Relaxed structures from a DFT study of an O vacancy near the interface of amorphous Al2O3 on amorphous InGa3Zn2O8

They can include metastable forms and reference structures, such as a clean host or a free molecule. Learned potentials proposed many of the starting structures, and made any amorphous part.

A periodic cell (Al104Ga60In20O315Zn40, charge +2), relaxed in HSE06:
539
Lattice="11 11 0 -11 11 0 0 0 25.3497" pbc="T T T"
Ga -2.626 3.922 0.205
O -3.162 9.385 0.229
O 7.828 9.351 0.25
Ga -2.633 14.916 0.199
O 0.277 9.902 0.258
O 0.285 20.898 0.284
In 2.534 3.903 0.409
In 2.539 14.886 0.368
Zn 7.264 11.235 0.589
O -5.384 7.187 0.711
O 5.601 7.18 0.713
Zn -3.529 11.333 0.705
Zn -7.412 11.715 0.692
Zn 3.604 11.667 0.664
Ga -1.432 9.11 0.901
Ga 5.557 16.234 0.929
Ga -1.428 20.103 0.938
Ga 3.453 7.338 1.001
Ga -5.472 16.229 1.013
Ga 3.446 18.308 0.97
O 3.671 5.471 1.133
O 3.699 16.442 1.105
O -2.068 16.476 1.149
O -2.069 5.487 1.151
In -0.038 6.192 1.231
O 1.513 7.716 1.189
O -5.239 14.213 1.215
O 5.805 14.161 1.187
In -0.034 17.19 1.22
O 1.516 18.703 1.169
O -1.982 2.869 1.581
Zn -0.043 2.889 1.635
O 2.984 13.298 1.647
O -1.977 13.853 1.566
Zn -0.031 13.891 1.625
O 0.361 1.006 1.706
O 3.316 10.081 1.719
O 0.364 11.999 1.712
O -8.035 13.328 1.718
O -7.707 10.196 1.828
Zn -9.518 9.648 1.865
Zn 1.453 9.711 1.854
O -2.029 10.563 2.128
O 9.009 10.483 2.214
O -4.731 11.439 2.25
O -1.137 7.822 2.305
O 6.279 11.324 2.267
O -1.113 18.792 2.334
O 0.721 4.497 2.374
O 0.724 15.5 2.35
Ga 6.099 13.097 2.615
O -7.068 7.819 2.73
Ga -4.974 13.191 2.68
Zn -2.695 17.439 2.746
O -4.978 5.515 2.761
Zn -2.708 6.458 2.751
O 3.929 7.787 2.808
O -5.055 16.52 2.862
O -3.77 8.039 3.09
Ga -0.72 11.425 3.094
Ga 10.343 11.38 3.094
Zn -2.306 3.76 3.207
O 7.253 7.98 3.164
Zn -2.256 14.741 3.208
Ga -5.391 7.29 3.278
Ga 5.614 7.297 3.431
Ga 3.902 9.842 3.427
Ga 2.865 13.029 3.43
Ga -7.126 9.961 3.525
In -3.726 10.042 3.453
In 7.354 9.988 3.519
Ga -8.175 13.063 3.504
O 0.381 9.875 3.559
O 0.431 20.843 3.578
O 4.687 13.56 3.837
Ga -0.308 8.133 3.926
O 7.363 13.478 3.894
O -6.365 13.647 3.943
O -3.692 13.604 3.922
Zn 4.803 15.588 3.879
O 0.979 17.756 3.917
O 0.883 6.735 3.955
Ga -0.266 19.097 3.958
Ga 1.197 4.81 4.12
O 2.978 11.361 4.104
Zn -6.224 15.703 4.12
Ga 1.283 15.848 4.066
O -0.924 1.753 4.313
O -2.282 5.283 4.292
Zn 2.739 7.13 4.336
O -8.074 11.434 4.269
O -0.986 12.866 4.259
O -2.281 16.279 4.294
Zn 2.843 18.151 4.294
O 5.453 9.617 4.395
O -5.557 9.809 4.461
O 1.732 2.961 4.643
O 1.788 13.95 4.558
O 3.13 16.208 4.636
O 3.026 5.224 4.814
O -2.423 10.753 4.926
O -7.988 8.931 5.015
O 2.956 8.913 5.02
Zn 1.64 10.379 5.019
O -5.845 7.215 5.123
Zn -9.406 10.29 5.091
O 8.612 10.654 5.09
Ga -2.721 12.601 5.15
Ga 8.348 12.52 5.159
O 5.125 7.086 5.264
O -1.019 8.13 5.594
Ga 5.463 13.462 5.551
O 5.937 15.24 5.597
Ga -5.649 13.514 5.675
O -0.826 19.155 5.678
Zn -0.213 13.911 5.804
O 0.575 15.73 5.819
Zn -0.216 2.791 5.907
O 0.438 4.67 5.855
O -5.151 15.291 5.863
Ga -6.342 8.847 5.978
Ga 4.587 8.763 5.954
O 6.632 12.147 6.005
O -4.429 12.214 6.017
In -3.143 4.933 6.181
In -3.112 15.987 6.181
Zn 4.897 16.855 6.405
O -2.201 2.797 6.502
Zn -0.303 6.396 6.468
O -2.22 13.894 6.468
In 2.503 14.902 6.482
In 2.35 3.997 6.605
In -1.985 9.614 6.647
Zn -0.115 17.446 6.589
O 0.714 10.47 6.652
Zn 4.797 5.921 6.816
In 9.298 9.662 6.847
O 4.061 13.383 6.758
O -9.955 10.452 6.875
O -7.087 13.425 6.893
O 4.577 10.351 6.976
O -6.549 10.498 7.062
O 1.264 7.244 7.216
O -3.992 9.25 7.184
Ga 6.324 10.824 7.237
Ga -4.746 10.919 7.284
O -1.799 5.77 7.429
O 7.285 9.291 7.396
Zn -8.686 11.844 7.366
O 1.078 13.502 7.391
O -1.699 16.756 7.418
O 1.497 18.177 7.437
O 1.086 2.441 7.567
O -4.582 5.943 7.622
Ga 0.835 8.921 7.64
Zn 1.77 11.711 7.614
O 3.721 16.06 7.701
O -6.633 8.048 7.771
O 4.377 7.957 7.79
O -4.522 17.016 7.808
Ga 1.121 19.875 7.886
O 3.296 5.245 8.012
O -2.07 11.273 7.991
O 9.357 11.337 8.298
In -2.732 13.228 8.45
O -0.863 8.982 8.463
Ga 4.55 12.895 8.46
In 8.212 13.141 8.495
O -0.646 19.819 8.492
Zn 2.627 7.091 8.594
O 6.234 12.101 8.634
O -4.757 12.276 8.625
Ga -6.436 13.082 8.65
Ga -6.956 9.703 8.749
Ga 3.957 9.74 8.683
Zn 2.948 17.613 8.664
In -4.723 7.764 8.757
In 6.375 7.92 8.827
O 2.166 9.278 8.865
O 3.267 11.651 8.882
Ga 5.627 15.779 8.971
O -3.704 3.92 9.083
O -7.702 11.88 9.106
Zn -2.035 5.039 9.166
O -8.713 9.434 9.181
Ga 0.6 13.679 9.204
Zn -1.722 16.113 9.207
Ga -4.892 15.92 9.266
Ga 0.59 2.642 9.363
O -3.392 14.993 9.357
O -1.093 14.178 9.468
O -1.164 3.139 9.553
Ga -1.239 10.858 9.649
O 0.409 11.794 9.593
O -6.195 14.6 9.566
O 5.499 9.645 9.723
O -5.371 9.705 9.715
O 4.636 14.248 9.679
O 1.787 14.917 9.805
O -3.12 7.342 9.948
Ga -1.395 7.881 9.876
O 1.749 3.928 10.005
Ga 3.425 4.781 10.018
O -5.858 6.237 9.97
O -3.024 18.388 10.028
Ga -1.283 18.957 9.966
O 4.994 6.195 10.095
Ga 9.771 11.059 10.097
O -0.781 6.205 10.207
Zn 1.988 10.994 10.344
Zn -8.819 10.951 10.411
Zn -4.407 11.318 10.392
O -0.63 17.298 10.36
O 0.531 1.024 10.526
O -2.551 12.02 10.457
O 2.174 6.769 10.575
Zn 6.321 11.233 10.573
O 8.217 12.035 10.592
O 2.543 17.762 10.585
Ga 3.202 14.308 10.846
O -1.125 9.437 10.95
O -1.041 20.502 11.086
In 0.689 5.267 11.233
In 1.052 16.457 11.229
O 2.966 9.735 11.331
O 2.503 12.718 11.518
Zn -3.435 6.319 11.619
O -7.69 9.974 11.614
In -1.744 13.657 11.598
Ga 4.15 17.523 11.602
In -2.006 2.667 11.691
Zn -2.948 17.411 11.811
O 3.69 4.855 11.931
Ga 4.657 6.459 11.946
Ga 2.233 8.177 11.861
O -5.372 12.1 11.888
O 0.098 14.586 11.95
O -0.121 3.399 12.111
O -2.878 4.536 12.13
O 5.323 11.996 12.07
O 3.475 15.681 12.051
O -2.648 15.532 12.162
O -5.133 7.018 12.333
O 6.273 7.022 12.447
Zn -6.099 10.412 12.455
Zn 3.704 11.065 12.549
Ga 0.686 1.336 12.687
Ga -8.712 9.021 12.764
Ga -1.155 9.028 12.775
O 9.948 11.887 12.832
O -0.637 12.157 12.811
Ga 1.161 12.556 12.834
O -2.586 7.846 12.91
O 0.622 8.203 12.9
O 3.576 7.552 13
Ga -1.089 20.216 12.981
O 3.407 18.581 13.122
O -2.398 18.925 13.051
O 0.609 19.331 13.164
O 0.693 5.527 13.266
Ga -4.733 12.994 13.312
O 0.661 16.652 13.32
O -9.437 10.79 13.411
Ga 6.118 12.891 13.434
Ga -4.312 8.123 13.548
O 2.004 11.053 13.541
Zn 4.128 4.138 13.623
O -2.899 13.169 13.569
O -4.947 14.772 13.607
Ga 6.856 8.305 13.655
O -4.681 9.975 13.698
O 7.945 13.196 13.652
O 5.933 14.707 13.672
Al 0.094 15.054 13.674
Al -3.225 4.125 13.825
O 6.575 10.081 13.841
Al -3.089 15.142 13.824
Zn 4.085 15.212 13.775
O 1.33 2.538 13.883
Al 0.157 3.951 13.872
O 1.317 13.859 14.09
Al 0.718 6.976 14.214
O -1.301 10.017 14.318
Al 0.664 18.01 14.374
Ga -1.513 11.985 14.525
O -1.496 4.051 14.591
O 9.696 10.032 14.613
O -1.401 15.046 14.606
Ga 9.311 11.918 14.653
O -3.534 5.64 14.776
O -3.456 16.627 14.806
Al -7.3 7.466 14.93
Al 3.768 7.524 14.865
O 4.238 5.705 14.963
O -7.702 9.361 15.015
O -5.458 12.402 14.986
O -5.22 7.612 15.12
O 5.799 7.622 15.119
O 3.387 9.311 15.138
Al -9.109 10.506 15.134
O 5.449 12.376 15.127
O 4.198 16.711 15.075
O 2.109 6.789 15.211
O -0.671 7.259 15.226
Al 2.03 10.477 15.189
Al -4.547 10.884 15.249
O 3.336 3.406 15.361
Al 6.402 10.867 15.376
O 2.06 17.765 15.357
O 3.29 14.443 15.532
O -0.67 18.259 15.458
O 0.912 4.238 15.642
Al -5.093 16.788 15.606
Al 1.515 2.483 15.71
Al -5.127 5.783 15.657
Al -2.214 6.469 15.699
O -0.482 1.919 15.822
Al 2.583 5.107 15.764
Al -1.031 8.985 15.792
O -2.938 11.363 15.815
Al -2.244 17.504 15.83
O -0.45 12.896 15.874
Al 1.467 13.514 15.866
Al 2.546 16.105 15.93
O -2.691 8.216 16.049
O 0.643 9.67 16.031
O 7.979 11.426 15.955
O -8.67 11.95 15.971
O 2.305 11.969 16.062
Al -6.172 13.708 16.088
O -2.734 19.231 16.145
Al -1.028 19.974 16.078
O 0.708 20.632 16.101
Al 4.777 13.707 16.197
O 0.864 15.268 16.159
Al -1.234 3.528 16.368
O -5.245 9.821 16.434
Al -1.111 14.571 16.4
O -5.141 15.122 16.446
O 5.845 15.123 16.493
O 5.727 9.794 16.568
Al -4.359 8.234 16.718
Al -6.922 9.423 16.656
Al 6.599 8.216 16.786
Al 4.067 9.344 16.803
O -1.986 5.176 16.916
O -6.98 7.707 16.928
O -2.85 13.851 16.923
O 4.063 7.612 16.978
O 8.127 13.868 17.005
O -1.968 16.154 16.963
O -4.28 6.387 17.185
O -4.255 17.362 17.176
Al -3.65 4.423 17.389
Al -2.943 12.184 17.422
Al -3.629 15.389 17.366
O 2.605 5.265 17.519
Al 7.994 12.21 17.541
O -8.033 10.232 17.628
O 2.873 10.192 17.638
O -6.596 12.943 17.585
O 1.629 2.574 17.691
O 4.372 12.935 17.687
O 2.71 16.316 17.658
Al 1.125 9.614 17.789
O 1.608 13.525 17.828
Al 1.236 20.628 17.806
Al 2.733 12.019 17.943
Al -8.225 12.053 17.882
O -0.573 3.482 18.141
Al 2.89 6.931 18.104
Al 2.937 17.998 18.149
O -0.748 20.118 18.105
O 1.46 7.937 18.199
O -0.713 9.108 18.196
O -0.633 14.451 18.233
Al 1.273 4.325 18.343
O -4.38 11.607 18.284
Al 1.253 15.34 18.259
O 1.479 18.97 18.275
O -4.076 8.559 18.432
O 6.594 11.59 18.388
Al 0.02 1.812 18.499
O 6.889 8.507 18.517
O -1.568 11.801 18.462
O 9.46 11.831 18.456
O 0.203 5.726 18.585
O -10.009 11.231 18.565
O 0.942 11.203 18.622
Al -0.007 12.804 18.58
O 0.199 16.733 18.594
Al -3.674 6.854 18.93
Al -3.675 17.806 18.95
Al -1.456 5.067 18.951
Al -0.176 7.441 18.96
Al -1.451 16.049 18.96
Al -0.173 18.428 18.973
O -3.411 4.78 19.094
O -1.93 6.859 19.068
O -3.428 15.776 19.087
O -1.928 17.858 19.079
Al 5.203 12.526 19.235
Al -5.765 12.566 19.164
Al 9.562 10.275 19.335
Al -4.537 10.076 19.373
Al -1.458 10.257 19.367
Al 6.439 10.006 19.5
O -6.183 9.361 19.641
O 4.728 9.359 19.585
O -7.496 11.965 19.621
O 3.537 6.763 19.719
O 3.463 11.918 19.684
O 3.571 17.82 19.765
O 1.985 4.239 20.044
O 1.964 15.253 20.035
O 6.034 6.433 20.114
O -4.945 6.451 20.096
O -4.961 13.909 20.116
O 6.046 13.898 20.138
O 0.578 1.92 20.212
O -2.965 10.072 20.223
O 8.083 10.138 20.218
O 0.537 12.896 20.291
Al -9.913 11.173 20.465
Al 1.044 11.15 20.505
Al -4.784 15.692 20.532
Al 6.225 15.699 20.525
Al -6.009 7.844 20.639
Al 4.96 7.834 20.566
O 2.148 9.73 20.607
O -8.793 9.771 20.573
O -5.201 11.47 20.587
O -1.133 4.691 20.669
O 0.256 7.484 20.678
Al 3.823 10.447 20.675
Al -7.111 10.503 20.652
O 5.777 11.446 20.664
O -1.143 15.711 20.688
O 0.259 18.511 20.687
Al 3.03 5.494 20.807
O -0.51 10.35 20.814
Al 3.026 16.494 20.78
O -0.449 21.337 20.757
Al 1.402 3.038 21.234
Al 1.403 14.055 21.219
O 4.446 4.594 21.388
O 6.331 8.719 21.422
O 4.452 15.597 21.378
Al 0.125 5.82 21.531
Al 1.788 8.143 21.531
Al -4.354 12.813 21.471
Al 6.665 12.807 21.477
Al 0.138 16.826 21.535
Al 1.819 19.159 21.519
O -4.672 8.59 21.619
O 3.677 8.186 21.848
O 1.887 6.248 21.908
O -7.328 8.217 21.879
Al -3.314 9.574 21.891
Al 7.726 9.6 21.869
O 1.899 17.265 21.891
O -3.738 4.875 22.033
O -2.678 13.345 21.964
O 8.337 13.346 21.972
O -3.74 15.869 22.035
Al -2.054 4.211 22.138
Al -2.062 15.197 22.133
O -8.23 13.448 22.242
O 2.767 13.442 22.236
O -9.901 11.425 22.259
O 1.083 11.384 22.303
O 0.516 3.997 22.38
O 0.533 15.013 22.38
O 3.977 10.916 22.487
O -6.986 10.953 22.467
Al -0.305 10.173 22.612
Al 4.22 14.369 22.636
Al -0.275 21.187 22.577
O -1.832 9.057 22.731
Al -6.787 14.382 22.656
O -1.809 20.059 22.704
O -1.14 6.025 22.766
O -3.819 11.112 22.838
O -5.301 13.448 22.84
O 5.699 13.415 22.842
O -1.105 17.037 22.789
O 7.214 11.097 22.85
O 0.886 8.808 23.039
Al -8.427 11.824 23.035
Al 2.557 11.827 23.037
O 0.909 19.842 23.03
Al -4.354 5.78 23.434
O -5.923 6.407 23.436
O 5.092 6.409 23.402
Al -4.353 16.755 23.449
Al -1.676 7.47 23.543
Al -6.711 7.93 23.473
Al 4.271 7.906 23.461
Al -5.541 10.824 23.525
Al 5.468 10.799 23.465
Al -2.486 12.371 23.46
Al 8.543 12.372 23.467
Al -1.666 18.479 23.539
O -1.667 3.755 23.929
O -0.989 11.484 23.883
O 10.044 11.478 23.86
O -1.673 14.761 23.92
O -3.346 7.116 24.036
Al 0.091 14.99 24.042
O -3.345 18.116 24.007
Al 0.098 3.97 24.054
O 5.48 9.128 24.074
O -5.548 9.162 24.143
O 4.119 14.444 24.401
O -6.901 14.476 24.415
O -8.036 8.035 24.637
O 2.963 8.023 24.638
O -8.828 11.544 24.691
O 2.17 11.563 24.698
O -4.303 4.584 24.815
Al 1.126 8.383 24.779
Al -5.239 13.612 24.773
Al 5.783 13.585 24.753
O -4.313 15.585 24.839
Al 1.126 19.397 24.771
O 5.254 11.8 24.927
O -5.814 11.87 24.923
O -3.428 12.932 24.864
O 7.586 12.914 24.86
O 0.597 2.597 25.046
O 0.959 5.15 25.022
O -0.666 7.707 24.988
Al -4.356 8.201 25.049
Al 6.637 8.17 25.038
O 0.585 13.607 25.035
O 0.972 16.156 25.011
O -0.673 18.724 24.993
Al 0.456 0.75 25.205
Al 0.446 11.763 25.196
